Relaxed structures from a DFT study of vanadium on Mo's site beside a vacancy of Te in free-standing monolayer 2H-MoTe2

They can include metastable forms and reference structures, such as a clean host or a free molecule. Learned potentials proposed many of the starting structures, and made any amorphous part.

A slab (Mo35Te71V, charge -1, net moment 2 μB), relaxed in HSE06:
107
Lattice="21.0747 0 0 -10.5374 18.2512 0 0 0 20" pbc="T T F"
Te 3.559 2.004 8.099
Te 17.514 2.004 8.098
Te -1.758 5.094 8.1
Te 1.754 5.093 8.101
Te -8.752 17.24 8.126
Te 8.75 17.241 8.126
Te 7.061 2.019 8.167
Te 14.011 2.019 8.167
Te 8.777 5.08 8.188
Te 12.294 5.079 8.188
Te -3.515 8.145 8.163
Te 3.51 8.145 8.163
Te 7.021 8.118 8.187
Te 14.049 8.118 8.187
Te -1.75 11.158 8.18
Te 1.746 11.158 8.18
Te 8.78 11.172 8.188
Te 12.291 11.172 8.188
Te -6.988 14.181 8.152
Te -3.497 14.192 8.183
Te 3.493 14.193 8.183
Te 6.984 14.182 8.153
Te -1.747 17.227 8.18
Te 1.743 17.227 8.18
Te 10.535 2.027 8.277
Te 5.228 5.057 8.341
Te 15.843 5.056 8.341
Te -0.002 8.073 8.333
Te 10.535 8.126 8.273
Te -5.263 11.158 8.277
Te 5.259 11.158 8.277
Te -0.002 14.191 8.267
Te 10.535 14.265 8.339
Te -5.27 17.245 8.314
Te 5.266 17.246 8.314
Mo 7.128 0.047 10.001
Mo 13.943 0.048 10.001
Mo 3.424 0.108 9.999
Mo 17.648 0.107 9.998
Te -0.001 1.961 9.997
Mo 5.295 2.872 10.001
Mo 15.776 2.871 10.001
Mo 8.725 3.081 10.002
Mo 12.346 3.081 10.002
Mo 2.199 3.287 10.001
Mo 18.872 3.288 10.001
Mo -0.002 5.882 10.001
Mo 10.535 6.029 10.002
Mo 7.089 6.131 10.002
Mo 13.982 6.131 10.002
Mo -3.359 6.196 10.002
Mo 3.356 6.195 10.002
Mo 5.259 9.059 10.002
Mo 15.812 9.059 10.002
Mo -1.848 9.18 10.002
Mo 1.844 9.18 10.002
Mo 8.719 9.171 10.001
Mo 12.352 9.171 10.001
Mo -0.002 12.103 10.003
Mo 10.535 12.111 10
Mo -3.439 12.203 10.002
Mo 3.435 12.203 10.002
Mo 7.069 12.213 10
Mo 14.002 12.212 10
Mo -5.257 15.104 10
Mo 5.253 15.105 10
Mo -1.803 15.238 10.002
Mo 1.799 15.238 10.002
Mo -8.591 15.264 9.999
Mo 8.587 15.265 9.998
V 10.537 17.649 9.996
Mo -0.002 18.174 10.002
Te 10.535 2.027 11.728
Te 5.228 5.056 11.662
Te 15.843 5.056 11.662
Te -0.002 8.072 11.67
Te 10.535 8.126 11.73
Te -5.264 11.158 11.726
Te 5.26 11.158 11.726
Te -0.002 14.191 11.738
Te 10.535 14.265 11.659
Te -5.272 17.246 11.686
Te 5.268 17.246 11.686
Te 7.06 2.019 11.836
Te 14.011 2.019 11.836
Te 8.777 5.08 11.817
Te 12.294 5.079 11.817
Te -3.515 8.145 11.841
Te 3.511 8.144 11.841
Te 7.022 8.118 11.817
Te 14.049 8.118 11.817
Te -1.75 11.158 11.825
Te 1.747 11.158 11.825
Te 8.781 11.173 11.813
Te 12.29 11.173 11.813
Te -6.989 14.182 11.848
Te -3.498 14.193 11.82
Te 3.495 14.193 11.82
Te 6.986 14.183 11.847
Te -1.748 17.228 11.824
Te 1.744 17.228 11.824
Te 3.558 2.002 11.901
Te 17.515 2.001 11.902
Te -1.757 5.093 11.902
Te 1.754 5.092 11.901
Te -8.755 17.242 11.868
Te 8.752 17.243 11.868

A slab (Mo35Te71V, charge -2, net moment 3 μB), relaxed in HSE06:
107
Lattice="21.0747 0 0 -10.5374 18.2512 0 0 0 20" pbc="T T F"
Te 3.55 1.98 8.118
Te 17.494 1.986 8.15
Te -1.766 5.137 8.084
Te 1.741 5.085 8.111
Te -8.689 17.179 8.099
Te 7.055 2.009 8.178
Te 14.011 2.013 8.191
Te 8.774 5.07 8.199
Te 12.295 5.07 8.203
Te 3.51 8.136 8.171
Te 7.022 8.107 8.198
Te 14.051 8.114 8.198
Te -3.513 8.166 8.163
Te 5.261 11.143 8.249
Te -1.739 11.161 8.185
Te 1.753 11.155 8.186
Te 8.782 11.167 8.205
Te 12.298 11.16 8.199
Te -6.959 14.147 8.154
Te -3.482 14.182 8.189
Te 0.003 14.183 8.242
Te 3.501 14.182 8.203
Te 6.995 14.176 8.172
Te -1.742 17.218 8.186
Te 1.737 17.221 8.195
Te 5.212 17.209 8.224
Te 8.73 17.246 8.195
Te 10.528 2.02 8.251
Te 5.217 5.045 8.323
Te 15.852 5.077 8.315
Te 0.001 8.083 8.316
Te 10.536 8.116 8.254
Te -5.248 11.149 8.253
Te 10.56 14.249 8.303
Te -5.248 17.224 8.29
Mo 7.118 0.02 10
Mo 17.463 0.006 9.998
Mo 3.475 0.059 9.997
Te -0.059 1.915 9.995
Mo 5.287 2.885 10
Mo 15.76 2.939 10.001
Mo 8.742 3.059 10.002
Mo 12.307 3.055 10.002
Mo 2.146 3.26 9.998
Mo 18.888 3.37 10
Mo -0.011 5.919 10
Mo 10.533 6.044 10.002
Mo 7.064 6.109 10.002
Mo 14.008 6.119 10.002
Mo -3.381 6.226 10.001
Mo 3.367 6.179 10
Mo 5.259 9.074 10.001
Mo 8.741 9.148 10.001
Mo 12.331 9.15 10.001
Mo 15.817 9.085 10.001
Mo -1.83 9.181 10.001
Mo 1.832 9.172 10.001
Mo 0.006 12.123 10.001
Mo 10.548 12.134 9.999
Mo -7.032 12.177 9.999
Mo -3.445 12.186 10.001
Mo 3.466 12.172 10.001
Mo 7.035 12.183 10
Mo -5.239 15.107 9.998
Mo -8.575 15.194 9.996
Mo -1.774 15.218 10
Mo 1.772 15.215 10.001
Mo 5.254 15.155 9.999
Mo 8.651 15.204 9.997
V 10.669 17.602 9.994
Mo -0.008 18.196 10.001
Mo 3.442 18.249 10.001
Te 5.217 5.044 11.679
Te 15.853 5.076 11.689
Te 0.001 8.082 11.685
Te 10.536 8.117 11.75
Te -5.249 11.15 11.748
Te 10.561 14.25 11.692
Te -5.25 17.224 11.706
Te 7.053 2.008 11.822
Te 10.528 2.019 11.752
Te 14.011 2.012 11.812
Te 17.496 1.984 11.849
Te 8.773 5.07 11.805
Te 12.295 5.07 11.802
Te 3.51 8.136 11.831
Te 7.022 8.108 11.805
Te 14.05 8.115 11.806
Te -3.513 8.166 11.84
Te 5.262 11.144 11.752
Te -1.74 11.161 11.817
Te 1.754 11.156 11.816
Te 8.783 11.168 11.795
Te 12.298 11.162 11.801
Te -6.96 14.149 11.842
Te -3.484 14.183 11.811
Te 0.003 14.184 11.76
Te 3.502 14.182 11.798
Te 6.997 14.177 11.825
Te -1.743 17.218 11.815
Te 1.738 17.221 11.807
Te 5.214 17.209 11.775
Te 8.732 17.246 11.797
Te 3.549 1.978 11.879
Te -1.765 5.135 11.916
Te 1.741 5.083 11.888
Te -8.691 17.18 11.891

A slab (Mo35Te71V, charge +2, net moment 1 μB), relaxed in r2SCAN+rVV10:
107
Lattice="21.2375 0 0 -10.6187 18.3922 0 0 0 20" pbc="T T F"
Te -8.784 17.315 8.097
Te 8.783 17.314 8.096
Te 3.566 2.072 8.215
Te 17.671 2.073 8.215
Te -1.801 5.137 8.193
Te 1.8 5.137 8.193
Te 10.618 14.269 8.217
Te 10.618 2.05 8.295
Te 7.096 2.059 8.269
Te 14.14 2.059 8.269
Te 5.308 5.117 8.309
Te 8.851 5.116 8.298
Te 12.385 5.116 8.298
Te 15.928 5.117 8.309
Te -0.001 8.148 8.318
Te -3.551 8.18 8.283
Te 3.55 8.18 8.283
Te 7.085 8.175 8.297
Te 10.618 8.164 8.294
Te 14.151 8.175 8.297
Te -5.306 11.229 8.29
Te -1.772 11.236 8.289
Te 1.771 11.236 8.289
Te 5.304 11.229 8.29
Te 8.848 11.218 8.285
Te 12.388 11.219 8.286
Te -7.083 14.283 8.283
Te -3.537 14.301 8.277
Te -0.001 14.3 8.291
Te 3.535 14.301 8.277
Te 7.082 14.282 8.282
Te -5.289 17.38 8.264
Te -1.765 17.373 8.284
Te 1.764 17.373 8.284
Te 5.288 17.381 8.264
Te 0 1.966 8.499
V 10.618 17.995 9.838
Mo 3.491 0.023 10.004
Mo 17.746 0.024 10.004
Mo 1.838 3.168 9.99
Mo 19.399 3.169 9.99
Mo -0.001 6.004 10.049
Mo 8.921 15.357 10.021
Mo 12.315 15.358 10.022
Mo 7.08 0.026 10.071
Mo 10.618 0.002 10.086
Mo 14.156 0.027 10.07
Mo 5.308 3.038 10.072
Mo 15.928 3.038 10.072
Mo 8.844 3.07 10.091
Mo 12.393 3.07 10.091
Mo -3.494 6.132 10.085
Mo 3.492 6.133 10.085
Mo 7.083 6.14 10.096
Mo 10.618 6.131 10.1
Mo 14.153 6.14 10.096
Mo -1.794 9.191 10.085
Mo 1.793 9.191 10.085
Mo 5.311 9.187 10.094
Mo 8.861 9.191 10.096
Mo 12.376 9.191 10.096
Mo 15.925 9.188 10.094
Mo 7.083 12.24 10.081
Mo 14.153 12.24 10.082
Mo -3.544 12.265 10.086
Mo -0.001 12.251 10.087
Mo 3.543 12.265 10.086
Mo 10.618 12.279 10.072
Mo -5.313 15.338 10.062
Mo -1.777 15.329 10.081
Mo 1.776 15.329 10.081
Mo 5.312 15.338 10.061
Te 3.476 2.048 11.831
Te 17.76 2.048 11.831
Te -0.001 8.113 11.832
Te -7.119 14.334 11.832
Te 7.118 14.333 11.831
Te -5.347 17.403 11.829
Te 5.346 17.404 11.828
Te -8.921 17.455 11.803
Te 8.919 17.454 11.803
Te 7.074 2.046 11.887
Te 10.618 2.043 11.886
Te 14.163 2.046 11.887
Te -1.749 5.068 11.893
Te 1.747 5.068 11.893
Te 5.293 5.1 11.86
Te 8.846 5.108 11.896
Te 12.39 5.108 11.896
Te 15.942 5.101 11.86
Te -3.54 8.169 11.893
Te 3.538 8.169 11.893
Te 7.082 8.177 11.897
Te 10.618 8.168 11.904
Te 14.154 8.177 11.897
Te -5.311 11.243 11.887
Te -1.773 11.235 11.884
Te 1.772 11.235 11.884
Te 5.31 11.243 11.887
Te 8.855 11.242 11.884
Te 12.381 11.242 11.884
Te -3.555 14.317 11.877
Te -0.001 14.306 11.876
Te 3.554 14.316 11.876
Te 10.618 14.325 11.866
Te -1.781 17.375 11.876
Te 1.78 17.375 11.876

A slab (Mo35Te71V, charge +2, net moment 1 μB), relaxed in rev-vdW-DF2:
107
Lattice="21.2289 0 0 -10.6145 18.3848 0 0 0 20" pbc="T T F"
Te -8.838 17.332 8.102
Te 8.838 17.331 8.101
Te 3.553 2.071 8.178
Te 7.089 2.055 8.234
Te 14.14 2.055 8.234
Te 17.677 2.072 8.178
Te -1.79 5.109 8.171
Te 1.79 5.109 8.17
Te -3.545 8.171 8.247
Te 3.544 8.171 8.247
Te -3.541 14.298 8.246
Te 3.541 14.298 8.246
Te 10.614 14.278 8.202
Te -5.308 17.377 8.237
Te -1.768 17.367 8.249
Te 1.768 17.367 8.249
Te 5.309 17.378 8.237
Te 0 1.969 8.338
Te 10.615 2.047 8.259
Te 5.303 5.109 8.27
Te 8.846 5.111 8.261
Te 12.383 5.111 8.261
Te 15.926 5.109 8.27
Te 0 8.146 8.273
Te 7.081 8.17 8.263
Te 10.615 8.161 8.261
Te 14.148 8.17 8.263
Te -5.307 11.227 8.258
Te -1.773 11.231 8.254
Te 1.772 11.231 8.254
Te 5.307 11.227 8.258
Te 8.847 11.22 8.256
Te 12.382 11.22 8.256
Te -7.09 14.291 8.252
Te 0 14.295 8.255
Te 7.09 14.29 8.252
V 10.614 18.145 9.863
Mo 3.461 0.033 9.99
Mo 17.769 0.033 9.99
Mo 1.802 3.108 9.968
Mo 19.428 3.108 9.969
Mo 0 6.016 10.024
Mo -5.32 15.333 10.047
Mo 5.32 15.332 10.046
Mo 8.91 15.367 10.021
Mo 12.319 15.368 10.021
Mo 7.071 0.025 10.052
Mo 10.614 0.001 10.066
Mo 14.158 0.025 10.052
Mo 5.3 3.033 10.051
Mo 15.929 3.033 10.051
Mo 8.841 3.067 10.07
Mo 12.389 3.067 10.07
Mo -3.494 6.124 10.061
Mo 3.494 6.125 10.061
Mo 7.079 6.132 10.075
Mo 10.614 6.124 10.079
Mo 14.15 6.132 10.075
Mo -1.786 9.183 10.064
Mo 1.786 9.183 10.064
Mo 5.305 9.181 10.075
Mo 8.857 9.187 10.078
Mo 12.373 9.187 10.078
Mo 15.923 9.181 10.075
Mo 0 12.246 10.067
Mo 7.085 12.247 10.066
Mo 14.144 12.247 10.066
Mo -3.543 12.26 10.068
Mo 3.543 12.26 10.067
Mo 10.614 12.277 10.06
Mo -1.775 15.324 10.062
Mo 1.775 15.324 10.062
Te 3.465 2.049 11.833
Te 17.765 2.049 11.833
Te 0 8.106 11.832
Te -7.115 14.333 11.84
Te 7.115 14.332 11.84
Te -5.36 17.403 11.824
Te 5.361 17.403 11.824
Te -8.933 17.462 11.806
Te 8.932 17.461 11.806
Te 7.066 2.044 11.882
Te 10.615 2.04 11.881
Te 14.163 2.044 11.882
Te -1.738 5.04 11.869
Te 1.737 5.04 11.869
Te 5.287 5.094 11.857
Te 8.841 5.103 11.892
Te 12.387 5.103 11.891
Te 15.941 5.094 11.857
Te -3.531 8.156 11.887
Te 3.531 8.156 11.887
Te 7.076 8.17 11.891
Te 10.614 8.162 11.899
Te 14.153 8.17 11.891
Te -5.31 11.237 11.883
Te -1.772 11.228 11.879
Te 1.772 11.228 11.879
Te 5.309 11.237 11.882
Te 8.851 11.238 11.883
Te 12.378 11.238 11.883
Te -3.555 14.313 11.872
Te 0 14.3 11.872
Te 3.555 14.313 11.872
Te 10.614 14.323 11.87
Te -1.783 17.369 11.871
Te 1.783 17.369 11.871

A slab (Mo80Te161V, charge +2, net moment 1 μB), relaxed in r2SCAN+rVV10:
242
Lattice="31.8562 0 0 -15.9281 27.5883 0 0 0 20" pbc="T T F"
Te -1.794 5.124 8.135
Te 1.794 5.124 8.135
Te -14.163 26.53 8.107
Te 14.162 26.53 8.106
Te 3.555 2.072 8.152
Te 7.088 2.055 8.226
Te 24.768 2.055 8.226
Te 28.302 2.072 8.152
Te -3.551 8.18 8.241
Te 3.551 8.179 8.241
Te -12.397 23.484 8.237
Te -8.856 23.499 8.249
Te 8.855 23.499 8.249
Te 12.397 23.484 8.237
Te 15.928 23.472 8.211
Te -10.624 26.577 8.227
Te 10.624 26.578 8.227
Te 0 2.004 8.291
Te 14.159 2.047 8.283
Te 17.697 2.047 8.283
Te 10.62 2.051 8.272
Te 21.236 2.051 8.272
Te 5.309 5.114 8.26
Te 8.854 5.116 8.268
Te 12.391 5.114 8.283
Te 15.928 5.114 8.291
Te 19.466 5.114 8.283
Te 23.002 5.116 8.268
Te 26.547 5.115 8.26
Te 0 8.159 8.263
Te 7.086 8.179 8.265
Te 10.622 8.178 8.291
Te 14.16 8.176 8.297
Te 17.696 8.176 8.297
Te 21.234 8.178 8.291
Te 24.77 8.179 8.265
Te -5.313 11.239 8.283
Te -1.771 11.24 8.257
Te 1.771 11.239 8.257
Te 5.313 11.239 8.283
Te 8.854 11.24 8.289
Te 12.39 11.239 8.298
Te 15.928 11.238 8.301
Te 19.466 11.239 8.298
Te 23.002 11.24 8.289
Te -7.082 14.303 8.288
Te -3.543 14.303 8.279
Te 0 14.303 8.28
Te 3.543 14.303 8.279
Te 7.082 14.303 8.288
Te 10.621 14.302 8.294
Te 14.16 14.298 8.299
Te 17.697 14.298 8.299
Te 21.236 14.302 8.294
Te -8.853 17.366 8.285
Te -5.313 17.369 8.284
Te -1.771 17.369 8.281
Te 1.771 17.369 8.281
Te 5.313 17.369 8.285
Te 8.853 17.366 8.285
Te 12.389 17.361 8.289
Te 15.928 17.357 8.283
Te 19.467 17.361 8.289
Te -10.62 20.428 8.267
Te -7.084 20.434 8.277
Te -3.543 20.435 8.278
Te 0 20.436 8.28
Te 3.543 20.435 8.278
Te 7.084 20.434 8.277
Te 10.62 20.428 8.267
Te 14.159 20.415 8.264
Te 17.697 20.415 8.264
Te -5.313 23.503 8.269
Te -1.771 23.502 8.278
Te 1.771 23.502 8.278
Te 5.313 23.503 8.269
Te -7.079 26.57 8.253
Te -3.541 26.569 8.271
Te 0 26.57 8.278
Te 3.541 26.569 8.271
Te 7.079 26.57 8.253
V 15.927 27.433 9.847
Mo -1.801 3.127 9.912
Mo 1.801 3.126 9.912
Mo 3.462 0.04 9.956
Mo 7.066 0.026 10.028
Mo 24.79 0.026 10.028
Mo 28.394 0.04 9.956
Mo 5.292 3.034 10.019
Mo 26.565 3.034 10.019
Mo 0 6.014 9.981
Mo -3.485 6.122 10.026
Mo 3.485 6.122 10.026
Mo -1.791 9.185 10.041
Mo 1.791 9.185 10.041
Mo 15.928 21.467 10.047
Mo -10.641 24.533 10.026
Mo 10.641 24.534 10.025
Mo 14.194 24.544 10
Mo 17.662 24.544 10
Mo 10.609 0.003 10.06
Mo 14.153 0 10.073
Mo 17.703 0 10.073
Mo 21.247 0.003 10.06
Mo 8.827 3.065 10.055
Mo 12.384 3.069 10.075
Mo 15.928 3.067 10.081
Mo 19.472 3.069 10.075
Mo 23.029 3.065 10.055
Mo 7.078 6.137 10.057
Mo 10.616 6.128 10.078
Mo 14.154 6.128 10.088
Mo 17.702 6.128 10.088
Mo 21.241 6.128 10.078
Mo 24.778 6.138 10.057
Mo 5.307 9.175 10.063
Mo 8.839 9.192 10.08
Mo 12.388 9.195 10.092
Mo 15.928 9.196 10.096
Mo 19.468 9.195 10.092
Mo 23.017 9.192 10.08
Mo 26.549 9.175 10.062
Mo 0 12.242 10.062
Mo -3.529 12.253 10.069
Mo 3.529 12.253 10.069
Mo 7.082 12.257 10.081
Mo 10.617 12.26 10.092
Mo 14.157 12.258 10.097
Mo 17.699 12.258 10.097
Mo 21.239 12.26 10.092
Mo 24.774 12.257 10.081
Mo -8.849 15.326 10.086
Mo -5.309 15.324 10.08
Mo -1.775 15.321 10.075
Mo 1.775 15.321 10.075
Mo 5.309 15.324 10.08
Mo 8.849 15.326 10.086
Mo 12.389 15.323 10.091
Mo 15.928 15.328 10.092
Mo 19.467 15.323 10.091
Mo -10.621 18.399 10.078
Mo -7.086 18.392 10.078
Mo -3.541 18.392 10.077
Mo 0 18.392 10.076
Mo 3.541 18.392 10.077
Mo 7.086 18.392 10.078
Mo 10.621 18.399 10.078
Mo 14.165 18.388 10.077
Mo 17.691 18.388 10.077
Mo -8.862 21.468 10.061
Mo -5.316 21.464 10.069
Mo -1.774 21.457 10.074
Mo 1.774 21.457 10.074
Mo 5.316 21.464 10.069
Mo 8.862 21.468 10.061
Mo 12.397 21.456 10.053
Mo 19.459 21.456 10.053
Mo -7.098 24.528 10.052
Mo -3.547 24.528 10.068
Mo 0 24.528 10.073
Mo 3.547 24.528 10.068
Mo 7.098 24.528 10.051
Te 7.047 2.043 11.842
Te 24.809 2.043 11.842
Te 3.444 2.052 11.777
Te 28.412 2.052 11.777
Te -1.729 5.038 11.813
Te 1.729 5.038 11.813
Te 5.278 5.091 11.809
Te 26.579 5.091 11.809
Te -3.527 8.145 11.846
Te 0 8.098 11.781
Te 3.527 8.145 11.846
Te -12.423 23.534 11.817
Te -8.88 23.525 11.842
Te 8.881 23.525 11.842
Te 12.423 23.534 11.817
Te 15.928 23.527 11.824
Te -10.685 26.61 11.778
Te -7.111 26.577 11.839
Te 7.111 26.577 11.839
Te 10.685 26.61 11.778
Te -14.241 26.659 11.754
Te 14.24 26.659 11.754
Te 10.6 2.044 11.856
Te 14.153 2.042 11.871
Te 17.703 2.042 11.871
Te 21.257 2.044 11.856
Te 8.833 5.102 11.86
Te 12.38 5.104 11.878
Te 15.928 5.106 11.881
Te 19.476 5.104 11.878
Te 23.024 5.102 11.86
Te 7.067 8.163 11.87
Te 10.61 8.169 11.877
Te 14.156 8.169 11.888
Te 17.7 8.169 11.888
Te 21.246 8.168 11.878
Te 24.789 8.162 11.87
Te -5.301 11.224 11.86
Te -1.763 11.212 11.857
Te 1.763 11.212 11.857
Te 5.301 11.224 11.86
Te 8.844 11.233 11.882
Te 12.384 11.236 11.89
Te 15.928 11.237 11.894
Te 19.472 11.236 11.89
Te 23.013 11.233 11.882
Te -7.076 14.301 11.878
Te -3.538 14.294 11.871
Te 0 14.289 11.86
Te 3.538 14.294 11.871
Te 7.076 14.301 11.878
Te 10.616 14.305 11.886
Te 14.158 14.305 11.889
Te 17.698 14.305 11.889
Te 21.24 14.305 11.886
Te -8.853 17.376 11.877
Te -5.312 17.372 11.872
Te -1.77 17.367 11.871
Te 1.77 17.367 11.871
Te 5.312 17.372 11.873
Te 8.853 17.376 11.877
Te 12.39 17.377 11.876
Te 15.928 17.375 11.883
Te 19.466 17.377 11.876
Te -7.092 20.448 11.862
Te -3.547 20.44 11.868
Te 0 20.439 11.869
Te 3.547 20.441 11.868
Te 7.092 20.448 11.862
Te 14.164 20.447 11.856
Te 17.692 20.447 11.856
Te -10.629 20.453 11.862
Te 10.629 20.453 11.862
Te -5.328 23.513 11.857
Te -1.776 23.506 11.865
Te 1.776 23.506 11.865
Te 5.328 23.513 11.857
Te -3.554 26.57 11.863
Te 0 26.569 11.868
Te 3.554 26.57 11.863

A slab (Mo35Te71V, charge +1, net moment 2 μB), relaxed in r2SCAN+rVV10:
107
Lattice="21.2375 0 0 -10.6187 18.3922 0 0 0 20" pbc="T T F"
Te -8.851 17.334 8.132
Te 8.851 17.333 8.133
Te 3.553 2.07 8.176
Te 7.089 2.053 8.241
Te 14.15 2.052 8.241
Te 17.685 2.07 8.175
Te -1.794 5.123 8.159
Te 1.795 5.122 8.161
Te -7.086 14.289 8.25
Te 7.085 14.288 8.25
Te 10.619 14.278 8.233
Te -5.313 17.378 8.246
Te 5.313 17.378 8.246
Te 0 2.002 8.322
Te 10.619 2.047 8.271
Te 5.309 5.111 8.274
Te 8.851 5.113 8.268
Te 12.388 5.112 8.269
Te 15.93 5.11 8.274
Te -3.549 8.177 8.251
Te 0 8.156 8.274
Te 3.549 8.177 8.25
Te 7.084 8.173 8.268
Te 10.619 8.168 8.277
Te 14.154 8.173 8.268
Te -5.31 11.232 8.271
Te -1.772 11.238 8.256
Te 1.772 11.238 8.256
Te 5.31 11.232 8.27
Te 8.849 11.225 8.266
Te 12.388 11.225 8.267
Te -3.543 14.303 8.253
Te 0 14.302 8.265
Te 3.542 14.302 8.252
Te -1.77 17.372 8.253
Te 1.77 17.372 8.253
Mo -1.804 3.127 9.938
Mo 1.804 3.125 9.939
V 10.62 18.231 9.875
Mo 3.469 0.039 9.978
Mo 7.077 0.02 10.04
Mo 14.161 0.02 10.04
Mo 17.768 0.038 9.979
Mo 5.295 3.035 10.037
Mo 15.944 3.033 10.037
Mo 0 6.02 10.002
Mo -3.491 6.126 10.043
Mo 3.493 6.127 10.043
Mo -1.789 9.19 10.049
Mo 1.79 9.189 10.049
Mo -5.324 15.328 10.038
Mo 5.323 15.327 10.038
Mo 8.877 15.343 10.02
Mo 12.359 15.344 10.02
Mo 8.837 3.069 10.06
Mo 12.402 3.068 10.06
Mo 7.083 6.135 10.064
Mo 10.619 6.124 10.071
Mo 14.156 6.136 10.064
Mo 5.309 9.181 10.064
Mo 8.85 9.192 10.071
Mo 12.388 9.191 10.071
Mo 15.928 9.181 10.064
Mo 0 12.249 10.054
Mo -3.538 12.264 10.057
Mo 3.538 12.264 10.057
Mo 7.086 12.255 10.059
Mo 10.618 12.261 10.057
Mo 14.151 12.257 10.06
Mo -1.78 15.331 10.051
Mo 1.781 15.331 10.051
Mo 0 18.386 10.054
Te 10.619 2.041 11.847
Te 3.453 2.052 11.8
Te 17.787 2.051 11.8
Te -1.733 5.045 11.833
Te 1.734 5.045 11.832
Te 5.286 5.095 11.825
Te 15.953 5.094 11.825
Te 0 8.111 11.795
Te -7.105 14.328 11.831
Te -3.555 14.316 11.846
Te 0 14.306 11.84
Te 3.554 14.316 11.846
Te 7.104 14.327 11.831
Te 10.619 14.321 11.837
Te -5.364 17.406 11.793
Te -1.784 17.375 11.845
Te 1.784 17.375 11.844
Te 5.363 17.405 11.793
Te -8.925 17.457 11.778
Te 8.924 17.455 11.776
Te 7.061 2.042 11.851
Te 14.178 2.042 11.851
Te 8.843 5.104 11.865
Te 12.395 5.104 11.865
Te -3.531 8.157 11.855
Te 3.531 8.157 11.855
Te 7.076 8.17 11.867
Te 10.619 8.168 11.868
Te 14.162 8.17 11.868
Te -5.308 11.24 11.852
Te -1.769 11.231 11.851
Te 1.77 11.23 11.851
Te 5.308 11.239 11.852
Te 8.851 11.241 11.862
Te 12.387 11.241 11.861

A slab (Mo35Te71V, charge +1, net moment 2 μB), relaxed in rev-vdW-DF2:
107
Lattice="21.2289 0 0 -10.6145 18.3848 0 0 0 20" pbc="T T F"
Te -8.85 17.334 8.119
Te 8.85 17.334 8.119
Te 3.55 2.072 8.164
Te 7.085 2.054 8.225
Te 14.144 2.054 8.225
Te 17.679 2.072 8.164
Te -1.79 5.111 8.157
Te 1.79 5.111 8.157
Te -3.545 8.173 8.236
Te 3.545 8.172 8.236
Te -1.771 11.232 8.244
Te 1.771 11.232 8.244
Te 8.845 11.226 8.247
Te 12.384 11.226 8.247
Te -7.081 14.288 8.23
Te -3.54 14.299 8.237
Te 0 14.297 8.249
Te 3.541 14.299 8.237
Te 7.082 14.288 8.23
Te 10.615 14.283 8.213
Te -5.311 17.374 8.228
Te -1.769 17.367 8.238
Te 1.769 17.367 8.238
Te 5.311 17.374 8.228
Te 0 1.991 8.285
Te 10.615 2.049 8.254
Te 5.304 5.111 8.258
Te 8.846 5.113 8.252
Te 12.383 5.113 8.252
Te 15.925 5.111 8.258
Te 0 8.152 8.262
Te 7.08 8.173 8.251
Te 10.614 8.168 8.258
Te 14.149 8.173 8.251
Te -5.307 11.23 8.254
Te 5.307 11.23 8.254
Mo -1.788 3.106 9.948
Mo 1.789 3.104 9.947
V 10.615 18.233 9.869
Mo 3.471 0.042 9.977
Mo 7.072 0.022 10.04
Mo 14.158 0.022 10.04
Mo 17.758 0.042 9.977
Mo 5.295 3.037 10.037
Mo 15.934 3.038 10.038
Mo 0 6.022 10.007
Mo -3.493 6.125 10.047
Mo 3.493 6.125 10.046
Mo -5.323 15.326 10.036
Mo 5.323 15.326 10.036
Mo 8.87 15.348 10.014
Mo 12.359 15.348 10.014
Mo 8.834 3.069 10.059
Mo 12.395 3.069 10.059
Mo 7.079 6.136 10.064
Mo 10.614 6.126 10.068
Mo 14.15 6.136 10.064
Mo -1.788 9.185 10.052
Mo 1.788 9.185 10.052
Mo 5.305 9.179 10.064
Mo 8.847 9.192 10.068
Mo 12.383 9.192 10.068
Mo 15.923 9.179 10.064
Mo 0 12.246 10.056
Mo -3.536 12.261 10.057
Mo 3.537 12.261 10.057
Mo 7.083 12.257 10.057
Mo 10.615 12.264 10.051
Mo 14.146 12.257 10.056
Mo -1.778 15.327 10.051
Mo 1.779 15.327 10.051
Mo 0 18.383 10.054
Te 3.456 2.051 11.816
Te 17.774 2.051 11.816
Te -1.734 5.037 11.848
Te 1.734 5.036 11.848
Te 5.286 5.095 11.842
Te 15.943 5.095 11.842
Te 0 8.108 11.817
Te -7.103 14.328 11.844
Te 7.104 14.328 11.844
Te 10.615 14.325 11.845
Te -5.363 17.401 11.809
Te 5.363 17.401 11.81
Te -8.928 17.456 11.782
Te 8.929 17.457 11.781
Te 7.059 2.044 11.867
Te 10.615 2.043 11.862
Te 14.17 2.044 11.867
Te 8.84 5.105 11.878
Te 12.389 5.105 11.878
Te -3.53 8.155 11.873
Te 3.53 8.154 11.873
Te 7.074 8.171 11.881
Te 10.615 8.169 11.88
Te 14.155 8.171 11.881
Te -5.308 11.238 11.866
Te -1.769 11.227 11.868
Te 1.77 11.227 11.868
Te 5.308 11.238 11.866
Te 8.849 11.243 11.873
Te 12.381 11.243 11.873
Te -3.554 14.313 11.86
Te 0 14.302 11.857
Te 3.555 14.314 11.86
Te -1.783 17.371 11.859
Te 1.784 17.371 11.859
